Relaxed structures: Cu5Sn4 with Zn on 3 of 15 Cu sites and Bi on 2 of 12 Sn sites

The cell and atoms relaxed within their starting symmetry. The learned potential PET-MAD chose the sites of any additives.

The crystal (Bi2Cu12Sn10Zn3), relaxed in r2SCAN:
27
Lattice="7.5468 0.0134 0.0103 -3.7616 6.456 0.0002 0.0138 -0.0904 10.2561" pbc="T T T"
Bi 5.142 0.063 0.025
Sn 1.072 2.232 0.244
Cu -0.377 4.289 1.248
Cu 3.612 2.177 1.33
Cu -3.637 6.331 1.322
Sn 6.261 1.996 2.486
Sn 2.11 4.335 2.456
Sn 2.563 0.026 2.646
Cu 4.813 4.238 2.659
Cu -0.29 4.206 3.837
Zn 3.605 2.281 3.886
Zn 3.803 6.346 3.881
Sn 1.06 2.214 5.004
Bi 1.16 6.371 5.177
Sn 4.967 4.245 5.437
Cu -0.012 0.077 6.391
Cu 3.489 2.187 6.409
Cu -0.097 4.172 6.455
Sn -1.284 6.365 7.473
Sn 5.925 2.004 7.663
Cu 1.062 2.208 7.742
Sn 2.536 4.45 7.654
Cu 0.127 0.009 8.937
Cu 3.426 2.031 8.972
Zn -0.205 4.172 8.97
Sn 4.707 4.061 10.118
Cu -1.36 6.269 10.187
